Relaxed structures from a DFT study of Al on N's site in a stack of amorphous Al2O3 between TiN(001) electrodes

They can include metastable forms and reference structures, such as a clean host or a free molecule. Learned potentials proposed many of the starting structures, and made any amorphous part.

A periodic cell (Al68N65O102Ti65), relaxed in r2SCAN:
300
Lattice="10.79 0 0 0 10.79 0 0.0712 -0.8978 25.9764" pbc="T T T"
Ti 6.31 2.307 0.005
Ti 3.829 3.955 0.006
Ti 7.821 4.776 -0.002
Ti 1.202 5.685 0.001
N 0.836 7.698 0.042
N 6.678 0.224 0.059
Ti 8.697 0.614 0.088
Ti 2.073 1.427 0.115
N 8.295 2.714 0.051
Ti 10.275 3.095 0.054
Ti 5.498 6.49 0.068
N 7.48 6.907 0.085
Ti 9.514 7.321 0.068
Ti 2.893 8.152 0.111
N 9.125 9.346 0.056
Ti 0.352 9.697 0.135
Ti 4.641 10.628 0.114
Ti 7.126 8.981 0.15
Ti 3.326 6.047 2.034
Ti 10.79 1.084 2.132
N 2.076 1.488 2.127
Ti 4.147 1.907 2.084
N 6.226 2.319 2.104
N 10.374 3.144 2.115
Ti 1.658 3.566 2.072
N 3.738 3.978 2.069
Ti 5.816 4.396 2.113
N 7.882 4.8 2.122
Ti 9.95 5.201 2.112
N 1.246 5.628 2.086
N 5.402 6.469 2.12
Ti 0.848 7.684 2.143
N 2.909 8.121 2.135
Ti 4.986 8.548 2.105
N 7.059 8.96 2.147
Ti 2.501 10.194 2.108
N 4.573 10.623 2.134
Ti 6.647 0.254 2.159
N 8.722 0.654 2.167
Ti 8.3 2.73 2.154
Ti 7.466 6.871 2.165
N 9.547 7.286 2.153
Ti 9.138 9.36 2.192
N 0.425 9.775 2.161
N 10.788 1.078 4.239
Ti 2.073 1.497 4.212
N 4.15 1.915 4.221
Ti 6.226 2.328 4.25
N 8.3 2.739 4.245
Ti 10.37 3.155 4.226
N 1.655 3.57 4.219
Ti 3.732 3.99 4.221
N 5.805 4.4 4.228
N 9.956 5.224 4.222
Ti 1.25 5.642 4.234
N 3.315 6.057 4.208
Ti 5.377 6.476 4.225
Ti 2.907 8.13 4.219
N 4.983 8.555 4.212
Ti 0.418 9.787 4.249
N 2.491 10.211 4.221
Ti 4.562 10.632 4.222
N 6.644 0.253 4.269
Ti 8.721 0.669 4.276
Ti 7.877 4.808 4.257
N 7.469 6.891 4.258
Ti 9.547 7.293 4.276
N 0.825 7.714 4.263
Ti 7.054 8.972 4.269
N 9.129 9.378 4.288
N 4.556 -0.147 6.336
N 2.071 1.509 6.321
Ti 4.134 1.936 6.348
N 6.215 2.337 6.311
N 3.718 3.995 6.306
Ti 5.763 4.406 6.339
N 7.873 4.822 6.34
Ti 9.97 5.244 6.33
N 1.238 5.653 6.341
N 5.379 6.49 6.305
N 2.898 8.144 6.329
Ti 4.968 8.565 6.33
Ti 2.482 10.231 6.333
Ti 6.633 0.258 6.39
N 8.717 0.674 6.368
Ti 10.798 1.086 6.351
Ti 8.292 2.742 6.361
N 10.373 3.166 6.367
Ti 1.671 3.587 6.36
Ti 3.306 6.051 6.369
Ti 7.465 6.907 6.364
N 9.541 7.305 6.368
Ti 0.824 7.725 6.378
N 7.051 8.976 6.365
Ti 9.134 9.381 6.378
N 0.417 9.801 6.352
Ti 6.249 2.363 8.32
Ti 5.363 6.544 8.309
Ti 4.525 -0.227 8.413
Ti 8.816 0.717 8.387
Ti 2.003 1.464 8.36
Ti 3.74 4.014 8.351
Ti 7.911 4.763 8.358
N 9.933 5.255 8.44
Ti 1.181 5.681 8.368
Ti 9.546 7.245 8.374
Ti 2.93 8.21 8.381
Ti 6.957 9.061 8.404
Ti 0.462 9.82 8.382
N 10.802 1.091 8.501
N 4.117 1.93 8.512
Ti 10.288 3.203 8.452
N 5.791 4.425 8.524
N 4.97 8.567 8.467
N 2.464 10.23 8.455
N 8.289 2.732 8.55
N 1.643 3.624 8.606
N 3.32 6.095 8.558
N 7.45 6.891 8.55
N 9.152 9.369 8.574
N 6.676 0.332 8.696
N 0.801 7.719 8.69
O 4.365 -0.086 10.443
Al 4.124 1.716 10.446
O 5.92 2.471 10.422
Al 7.21 6.833 10.444
O 7.284 8.727 10.421
O 2.195 1.694 10.5
Al 1.472 3.641 10.518
O 3.837 4.15 10.477
O 7.622 4.984 10.515
Al 3.422 6.074 10.502
Al 9.153 9.313 10.542
Al 7.161 1.205 10.64
O 10.463 3.578 10.613
Al 5.739 4.333 10.635
O 5.376 6.342 10.578
O 2.815 8.04 10.551
O 0.323 9.669 10.624
O 8.767 0.312 10.668
O 1.552 5.68 10.735
Al 0.86 7.859 10.714
O 9.677 7.523 10.893
Al 1.277 0.295 11.227
Al 8.943 4.105 11.36
Al 3.711 9.368 11.383
O 8.219 2.505 11.736
O 6.603 0.16 12.037
Al 6.793 9.126 12.079
Al 9.162 1.115 12.243
O 0.112 1.197 12.193
O 4.376 1.898 12.242
O 1.787 3.524 12.295
O 7.162 7.133 12.302
O 2.45 10.273 12.281
O 3.506 6.16 12.353
O 5.056 8.646 12.372
O 5.788 4.706 12.5
O 8.615 9.172 12.518
Al 1.768 5.905 12.558
Al 5.302 6.545 12.57
O 0.995 7.582 12.599
O 9.27 5.363 12.707
Al 8.981 7.246 12.687
Al 3.189 2.797 13.041
Al 5.593 0.994 13.207
Al 0.692 2.432 13.292
O 8.938 0.543 13.913
O 2.138 1.643 13.888
Al 5.813 3.737 13.949
O 0.993 5.204 13.893
Al 2.716 -0.132 14.111
O 4.54 -0.047 14.121
O 6.473 2.179 14.086
O 10.002 2.95 14.129
Al 10.174 4.747 14.127
Al 1.373 8.324 14.2
O 5.224 7.078 14.321
Al 8.54 9.611 14.306
O 4.017 3.597 14.352
O 3.043 8.798 14.361
Al 4.842 8.891 14.422
O 9.255 7.917 14.521
O 6.76 9.471 14.597
O 0.849 9.999 14.64
Al 9.046 1.606 15.342
O 6.316 4.769 15.33
O 9.38 5.44 15.529
O 0.923 7.276 15.542
Al 4.974 5.958 15.59
Al 2.929 3.848 15.739
O 3.244 5.578 15.848
O 1.237 3.652 15.942
O 2.709 0.483 16.006
Al 9.982 7.125 16.046
Al 0.993 0.068 16.142
O 8.376 -0.071 16.229
Al 7.929 4.704 16.209
O 8.114 2.872 16.334
O 4.927 9.121 16.348
Al 6.488 10.098 16.313
O 10.573 1.38 16.361
O 5.849 0.996 16.704
Al 4.082 1.188 16.846
Al 1.856 6.222 16.813
O 3.693 2.944 17.077
Al 0.441 2.824 17.204
O 5.166 6.508 17.231
O 9.869 8.576 17.213
Al 6.834 2.256 17.47
Al 4.232 8.017 17.544
O 7.765 5.726 17.571
O 2.489 7.752 17.619
O 0.207 6.496 17.665
Al 8.824 9.875 17.794
O 1.086 10.143 17.78
O 7.103 9.411 17.895
Al 0.765 8.342 18.034
O 6.077 3.672 18.191
O 1.96 4.913 18.181
Al 6.214 5.468 18.232
O 10.121 3.731 18.295
O 3.856 0.534 18.445
O 1.569 2.147 18.413
Al 2.093 0.48 18.687
Al 2.843 3.453 18.662
O 7.918 1.489 18.754
Al 0.209 5.246 18.976
O 4.819 8.104 19.209
Al 8.971 2.833 19.327
Al 6.36 8.902 19.403
O 9.328 9.947 19.537
O 5.504 5.514 19.845
O 0.518 8.285 19.813
O 9.682 6.14 19.992
O 5.698 1.896 20.071
Al 6.997 0.815 20.244
O 3.742 3.358 20.155
Al 5.711 3.679 20.172
O 7.844 3.855 20.185
O 7.581 7.975 20.21
Al 9.473 7.992 20.233
O 5.804 -0.488 20.259
O 2.449 0.261 20.318
Al 4.33 0.669 20.253
O 10.076 1.959 20.407
O 0.993 4.471 20.491
Al 4.591 6.872 20.521
O 2.84 6.785 20.622
Al 9.687 0.262 20.939
Al 8.726 5.105 21.087
Al 1.734 8.11 21.104
Al 0.274 3.087 21.43
O 8.022 0.393 21.596
Al 1.865 5.559 21.596
O 5.395 7.556 21.911
Al 2.03 0.401 22.018
O 3.988 1.1 22.012
O 5.584 3.692 21.998
Al 7.33 7.676 22.007
O 9.232 8.149 22
O 0.188 0.044 22.051
O 1.743 2.359 22.091
Al 3.783 3.088 22.068
O 9.816 4.14 22.097
O 7.531 5.893 22.083
O 2.411 9.333 22.104
O 0.898 6.926 22.157
O 3.194 4.83 22.439
Al 6.629 4.663 23.086
Al 10.43 7.615 23.21
Al 7.424 -0.203 23.302
O 6.874 8.818 23.355
Al 5.092 8.137 23.651
Al 4.432 0.874 23.82
O 6.22 0.968 23.834
Al 10.735 0.124 23.912
O 2.004 0.353 23.884
O 3.576 2.656 23.875
O 0.989 4.381 23.883
Al 9.868 4.472 23.901
Al 3.688 5.616 23.933
O 5.459 5.675 23.941
O 3.309 7.391 23.863
Al 2.482 9.187 23.918
O 4.312 9.769 23.92
O 8.983 -0.233 24.037
O 10.69 1.997 23.986
Al 1.623 2.656 23.98
O 8.02 4.036 23.984
O 9.71 6.276 24.024
O 0.543 8.951 24.002
N 3.387 5.163 25.738
N 5.145 7.709 25.796
N 4.24 0.97 25.853
N 1.744 2.619 25.926
N 5.89 3.489 25.939
N 9.999 4.29 25.904
N 2.547 9.268 25.914
N 0.076 0.129 25.957
